Relaxed structures: Pd(001) on Ca-ended CaTiO3(010) (orthorhombic perovskite structure)

The metal film is strained to fit the substrate, and the learned potential PET-MAD placed it. DFT then relaxed the substrate's upper half and the film's two nearest planes, with the rest of the film rigid.

The interface (32 Ca, 96 O, 68 Pd and 32 Ti atoms), relaxed in r2SCAN+rVV10:
228
Lattice="10.701 0 0 0 10.8694 0 0 0 33.2692" pbc="T T F"
O 1.509 1.164 5.5
O 6.86 1.164 5.5
O 1.167 3.881 5.5
O 6.518 3.881 5.5
O 1.509 6.599 5.5
O 6.86 6.599 5.5
O 1.167 9.316 5.5
O 6.518 9.316 5.5
Ti 0.101 0.08 5.876
Ti 5.452 0.08 5.876
Ti 2.575 2.798 5.876
Ti 7.925 2.798 5.876
Ti 0.101 5.515 5.876
Ti 5.452 5.515 5.876
Ti 2.575 8.232 5.876
Ti 7.925 8.232 5.876
O 4.143 1.426 6.039
O 9.493 1.426 6.039
O 3.884 4.143 6.039
O 9.235 4.143 6.039
O 4.143 6.86 6.039
O 9.493 6.86 6.039
O 3.884 9.578 6.039
O 9.235 9.578 6.039
Ca 2.77 0.173 7.539
Ca 8.121 0.173 7.539
Ca 5.256 2.89 7.539
Ca 10.607 2.89 7.539
Ca 2.77 5.608 7.539
Ca 8.121 5.608 7.539
Ca 5.256 8.325 7.539
Ca 10.607 8.325 7.539
O 2.238 2.638 7.677
O 7.588 2.638 7.677
O 0.438 5.356 7.677
O 5.788 5.356 7.677
O 2.238 8.073 7.677
O 7.588 8.073 7.677
O 0.438 10.79 7.677
O 5.788 10.79 7.677
O 4.225 1.592 9.255
O 9.575 1.592 9.255
O 3.802 4.309 9.255
O 9.152 4.309 9.255
O 4.225 7.027 9.255
O 9.575 7.027 9.255
O 3.802 9.744 9.255
O 9.152 9.744 9.255
Ti 2.691 2.648 9.607
Ti 8.041 2.648 9.607
Ti 5.336 5.365 9.607
Ti 10.687 5.365 9.607
Ti 2.691 8.082 9.607
Ti 8.041 8.082 9.607
Ti 5.336 10.8 9.607
Ti 10.687 10.8 9.607
O 1.546 1.175 9.913
O 6.896 1.175 9.913
O 1.13 3.892 9.913
O 6.481 3.892 9.913
O 1.546 6.61 9.913
O 6.896 6.61 9.913
O 1.13 9.327 9.913
O 6.481 9.327 9.913
O 4.937 0.103 11.477
O 10.287 0.103 11.477
Ca 0.046 2.489 11.477
Ca 5.396 2.489 11.477
O 3.089 2.82 11.477
O 8.439 2.82 11.477
Ca 2.629 5.206 11.477
Ca 7.98 5.206 11.477
O 4.937 5.537 11.477
O 10.287 5.537 11.477
Ca 0.046 7.923 11.477
Ca 5.396 7.923 11.477
O 3.089 8.255 11.477
O 8.439 8.255 11.477
Ca 2.629 10.641 11.477
Ca 7.98 10.641 11.477
O 1.563 1.137 13.087
O 6.912 1.135 13.1
O 6.464 3.849 13.089
O 1.115 3.852 13.088
O 1.561 6.57 13.081
O 6.91 6.57 13.085
O 1.115 9.285 13.083
O 6.462 9.289 13.086
Ti 0.002 0.012 13.396
Ti 5.35 0.012 13.395
Ti 2.671 2.725 13.397
Ti 8.031 2.731 13.395
Ti 0.006 5.444 13.404
Ti 5.351 5.441 13.389
Ti 2.673 8.159 13.383
Ti 8.024 8.162 13.383
O 4.233 1.58 13.684
O 9.586 1.587 13.688
O 3.794 4.298 13.681
O 9.134 4.298 13.68
O 4.236 7.012 13.684
O 9.58 7.019 13.687
O 3.79 9.732 13.69
O 9.136 9.736 13.686
Ca 2.711 0.232 15.271
Ca 8.05 0.234 15.264
O 2.292 2.635 15.297
O 7.639 2.624 15.308
Ca 5.322 2.934 15.26
Ca 10.674 2.952 15.276
O 0.385 5.332 15.275
O 5.751 5.325 15.289
Ca 2.698 5.642 15.259
Ca 8.07 5.664 15.259
O 2.282 8.049 15.275
O 7.617 8.062 15.281
Ca 5.305 8.386 15.255
Ca 10.666 8.383 15.257
O 0.396 10.78 15.271
O 5.733 10.783 15.297
O 4.259 1.603 16.91
O 9.599 1.62 16.922
O 3.781 4.333 16.935
O 9.133 4.35 16.916
O 4.261 7.044 16.916
O 9.592 7.071 16.922
O 3.766 9.74 16.936
O 9.12 9.76 16.907
Ti 8.048 2.716 17.243
Ti 5.359 5.405 17.213
Ti 2.657 8.098 17.196
Ti 8.009 8.128 17.192
Ti 5.33 10.833 17.243
Ti 10.684 10.848 17.222
Ti 2.697 2.684 17.256
Ti 0.009 5.419 17.269
O 1.593 6.542 17.388
O 6.92 6.58 17.436
O 1.111 9.286 17.435
O 6.45 9.303 17.437
O 1.571 1.142 17.464
O 6.91 1.159 17.533
O 1.116 3.856 17.52
O 6.472 3.864 17.479
Ca 5.38 2.445 18.92
Ca 2.709 5.216 18.924
Ca 8.084 5.27 18.914
Ca 5.29 7.955 18.895
Ca 10.618 8.016 18.919
Ca 2.635 10.602 18.923
Ca 8.071 10.628 18.932
Ca 0.007 2.436 18.967
O 4.931 0.034 19.123
O 10.343 0.082 19.06
O 3.098 2.79 19.118
O 8.447 2.923 19.128
O 5.047 5.566 19.12
O 10.387 5.669 19.095
O 2.947 8.147 19.115
O 8.286 8.282 19.125
Pd 2.546 7.441 21.136
Pd 5.592 5.426 21.19
Pd 7.587 8.527 21.199
Pd 3.623 2.356 21.274
Pd 8.712 3.37 21.259
Pd 4.435 10.615 21.288
Pd 0.018 6.587 21.444
Pd 9.457 0.84 21.494
Pd 0.575 4.051 21.523
Pd 6.934 0.28 21.589
Pd 1.222 1.528 21.575
Pd 6.202 2.847 21.621
Pd 8.154 5.993 21.645
Pd 10.096 9.181 21.585
Pd 1.889 9.901 21.614
Pd 3.063 4.868 21.675
Pd 5.035 8.014 21.677
Pd 2.849 0.634 23.556
Pd 5.304 1.258 23.576
Pd 7.858 1.875 23.584
Pd 10.335 2.507 23.576
Pd 2.161 3.154 23.609
Pd 4.673 3.826 23.585
Pd 7.188 4.431 23.566
Pd 9.722 5.029 23.585
Pd 1.522 5.734 23.608
Pd 4.058 6.396 23.591
Pd 6.595 6.999 23.578
Pd 9.123 7.62 23.586
Pd 0.959 8.23 23.556
Pd 3.448 8.96 23.596
Pd 5.981 9.579 23.58
Pd 8.483 10.16 23.587
Pd 0.304 10.82 23.64
Pd 6.901 0.285 25.68
Pd 9.418 0.925 25.68
Pd 1.235 1.564 25.68
Pd 3.753 2.203 25.68
Pd 6.271 2.843 25.68
Pd 8.789 3.482 25.68
Pd 0.606 4.121 25.68
Pd 3.124 4.761 25.68
Pd 5.642 5.4 25.68
Pd 8.159 6.04 25.68
Pd 10.677 6.679 25.68
Pd 2.494 7.318 25.68
Pd 5.012 7.958 25.68
Pd 7.53 8.597 25.68
Pd 10.048 9.236 25.68
Pd 1.865 9.876 25.68
Pd 4.383 10.515 25.68
Pd 2.809 0.605 27.625
Pd 5.327 1.244 27.625
Pd 7.845 1.884 27.625
Pd 10.363 2.523 27.625
Pd 2.18 3.162 27.625
Pd 4.697 3.802 27.625
Pd 7.215 4.441 27.625
Pd 9.733 5.08 27.625
Pd 1.55 5.72 27.625
Pd 4.068 6.359 27.625
Pd 6.586 6.999 27.625
Pd 9.104 7.638 27.625
Pd 0.921 8.277 27.625
Pd 3.438 8.917 27.625
Pd 5.956 9.556 27.625
Pd 8.474 10.195 27.625
Pd 0.291 10.835 27.625

The substrate's slab alone (32 Ca, 96 O and 32 Ti atoms), relaxed in r2SCAN+rVV10:
160
Lattice="10.701 0 0 0 10.8694 0 0 0 33.2692" pbc="T T F"
O 1.509 1.164 5.5
O 6.86 1.164 5.5
O 1.167 3.881 5.5
O 6.518 3.881 5.5
O 1.509 6.599 5.5
O 6.86 6.599 5.5
O 1.167 9.316 5.5
O 6.518 9.316 5.5
Ti 0.101 0.08 5.876
Ti 5.452 0.08 5.876
Ti 2.575 2.798 5.876
Ti 7.925 2.798 5.876
Ti 0.101 5.515 5.876
Ti 5.452 5.515 5.876
Ti 2.575 8.232 5.876
Ti 7.925 8.232 5.876
O 4.143 1.426 6.039
O 9.493 1.426 6.039
O 3.884 4.143 6.039
O 9.235 4.143 6.039
O 4.143 6.86 6.039
O 9.493 6.86 6.039
O 3.884 9.578 6.039
O 9.235 9.578 6.039
Ca 2.77 0.173 7.539
Ca 8.121 0.173 7.539
Ca 5.256 2.89 7.539
Ca 10.607 2.89 7.539
Ca 2.77 5.608 7.539
Ca 8.121 5.608 7.539
Ca 5.256 8.325 7.539
Ca 10.607 8.325 7.539
O 2.238 2.638 7.677
O 7.588 2.638 7.677
O 0.438 5.356 7.677
O 5.788 5.356 7.677
O 2.238 8.073 7.677
O 7.588 8.073 7.677
O 0.438 10.79 7.677
O 5.788 10.79 7.677
O 4.225 1.592 9.255
O 9.575 1.592 9.255
O 3.802 4.309 9.255
O 9.152 4.309 9.255
O 4.225 7.027 9.255
O 9.575 7.027 9.255
O 3.802 9.744 9.255
O 9.152 9.744 9.255
Ti 2.691 2.648 9.607
Ti 8.041 2.648 9.607
Ti 5.336 5.365 9.607
Ti 10.687 5.365 9.607
Ti 2.691 8.082 9.607
Ti 8.041 8.082 9.607
Ti 5.336 10.8 9.607
Ti 10.687 10.8 9.607
O 1.546 1.175 9.913
O 6.896 1.175 9.913
O 1.13 3.892 9.913
O 6.481 3.892 9.913
O 1.546 6.61 9.913
O 6.896 6.61 9.913
O 1.13 9.327 9.913
O 6.481 9.327 9.913
O 4.937 0.103 11.477
O 10.287 0.103 11.477
Ca 0.046 2.489 11.477
Ca 5.396 2.489 11.477
O 3.089 2.82 11.477
O 8.439 2.82 11.477
Ca 2.629 5.206 11.477
Ca 7.98 5.206 11.477
O 4.937 5.537 11.477
O 10.287 5.537 11.477
Ca 0.046 7.923 11.477
Ca 5.396 7.923 11.477
O 3.089 8.255 11.477
O 8.439 8.255 11.477
Ca 2.629 10.641 11.477
Ca 7.98 10.641 11.477
O 1.558 1.139 13.071
O 6.908 1.139 13.071
O 1.117 3.856 13.071
O 6.468 3.856 13.071
O 1.558 6.573 13.071
O 6.908 6.573 13.071
O 1.117 9.291 13.071
O 6.468 9.291 13.071
Ti 0.005 0.015 13.393
Ti 5.355 0.015 13.393
Ti 2.67 2.733 13.394
Ti 8.021 2.733 13.394
Ti 0.005 5.45 13.393
Ti 5.355 5.45 13.393
Ti 2.67 8.168 13.394
Ti 8.021 8.168 13.394
O 4.232 1.578 13.683
O 9.583 1.578 13.683
O 3.794 4.295 13.683
O 9.144 4.295 13.683
O 4.232 7.013 13.683
O 9.583 7.013 13.683
O 3.794 9.73 13.683
O 9.144 9.73 13.683
Ca 2.71 0.229 15.25
Ca 8.061 0.229 15.25
Ca 5.316 2.947 15.249
Ca 10.667 2.947 15.249
Ca 2.71 5.664 15.25
Ca 8.061 5.664 15.25
Ca 5.316 8.381 15.249
Ca 10.667 8.381 15.249
O 2.278 2.621 15.281
O 7.628 2.621 15.281
O 0.398 5.338 15.281
O 5.749 5.338 15.281
O 2.278 8.056 15.281
O 7.628 8.056 15.281
O 0.398 10.773 15.281
O 5.749 10.773 15.281
O 4.271 1.634 16.924
O 9.622 1.634 16.924
O 3.757 4.351 16.924
O 9.107 4.351 16.924
O 4.271 7.069 16.924
O 9.622 7.069 16.924
O 3.757 9.786 16.924
O 9.107 9.786 16.924
Ti 2.675 2.663 17.243
Ti 8.026 2.663 17.243
Ti 0.002 5.38 17.243
Ti 5.352 5.38 17.243
Ti 2.675 8.098 17.243
Ti 8.026 8.098 17.243
Ti 0.002 10.815 17.243
Ti 5.352 10.815 17.243
O 1.599 1.104 17.474
O 6.949 1.104 17.474
O 1.079 3.821 17.474
O 6.429 3.821 17.474
O 1.599 6.538 17.474
O 6.949 6.538 17.474
O 1.079 9.256 17.474
O 6.429 9.256 17.474
Ca 5.267 2.448 18.904
Ca 10.617 2.448 18.904
Ca 2.761 5.166 18.904
Ca 8.112 5.166 18.904
Ca 5.267 7.883 18.904
Ca 10.617 7.883 18.904
Ca 2.761 10.6 18.904
Ca 8.112 10.6 18.904
O 5.005 0.133 19.094
O 10.356 0.133 19.094
O 3.022 2.85 19.094
O 8.372 2.85 19.094
O 5.005 5.568 19.094
O 10.356 5.568 19.094
O 3.022 8.285 19.094
O 8.372 8.285 19.094

The strained film alone (68 Pd atoms), relaxed in r2SCAN+rVV10:
68
Lattice="10.701 0 0 0 10.8694 0 0 0 33.2692" pbc="T T F"
Pd 6.864 0.311 21.023
Pd 9.382 0.95 21.023
Pd 1.199 1.59 21.023
Pd 3.717 2.229 21.023
Pd 6.235 2.869 21.023
Pd 8.753 3.508 21.023
Pd 0.57 4.147 21.023
Pd 3.088 4.787 21.023
Pd 5.605 5.426 21.023
Pd 8.123 6.065 21.023
Pd 10.641 6.705 21.023
Pd 2.458 7.344 21.023
Pd 4.976 7.984 21.023
Pd 7.494 8.623 21.023
Pd 10.012 9.262 21.023
Pd 1.829 9.902 21.023
Pd 4.346 10.541 21.023
Pd 2.772 0.63 23.098
Pd 5.29 1.269 23.098
Pd 7.808 1.909 23.098
Pd 10.326 2.548 23.098
Pd 2.143 3.187 23.098
Pd 4.661 3.827 23.098
Pd 7.179 4.466 23.098
Pd 9.697 5.106 23.098
Pd 1.514 5.745 23.098
Pd 4.031 6.384 23.098
Pd 6.549 7.024 23.098
Pd 9.067 7.663 23.098
Pd 0.884 8.303 23.098
Pd 3.402 8.942 23.098
Pd 5.92 9.581 23.098
Pd 8.438 10.221 23.098
Pd 0.255 10.86 23.098
Pd 6.864 0.311 25.202
Pd 9.382 0.95 25.202
Pd 1.199 1.59 25.202
Pd 3.717 2.229 25.202
Pd 6.234 2.868 25.202
Pd 8.752 3.508 25.202
Pd 0.569 4.147 25.202
Pd 3.087 4.786 25.202
Pd 5.605 5.426 25.202
Pd 8.123 6.065 25.202
Pd 10.641 6.705 25.202
Pd 2.458 7.344 25.202
Pd 4.975 7.983 25.202
Pd 7.493 8.623 25.202
Pd 10.011 9.262 25.202
Pd 1.828 9.901 25.202
Pd 4.346 10.541 25.202
Pd 2.772 0.631 27.148
Pd 5.29 1.27 27.148
Pd 7.808 1.909 27.148
Pd 10.326 2.549 27.148
Pd 2.143 3.188 27.148
Pd 4.661 3.827 27.148
Pd 7.179 4.467 27.148
Pd 9.696 5.106 27.148
Pd 1.513 5.745 27.148
Pd 4.031 6.385 27.148
Pd 6.549 7.024 27.148
Pd 9.067 7.664 27.148
Pd 0.884 8.303 27.148
Pd 3.402 8.942 27.148
Pd 5.92 9.582 27.148
Pd 8.438 10.221 27.148
Pd 0.254 10.861 27.148
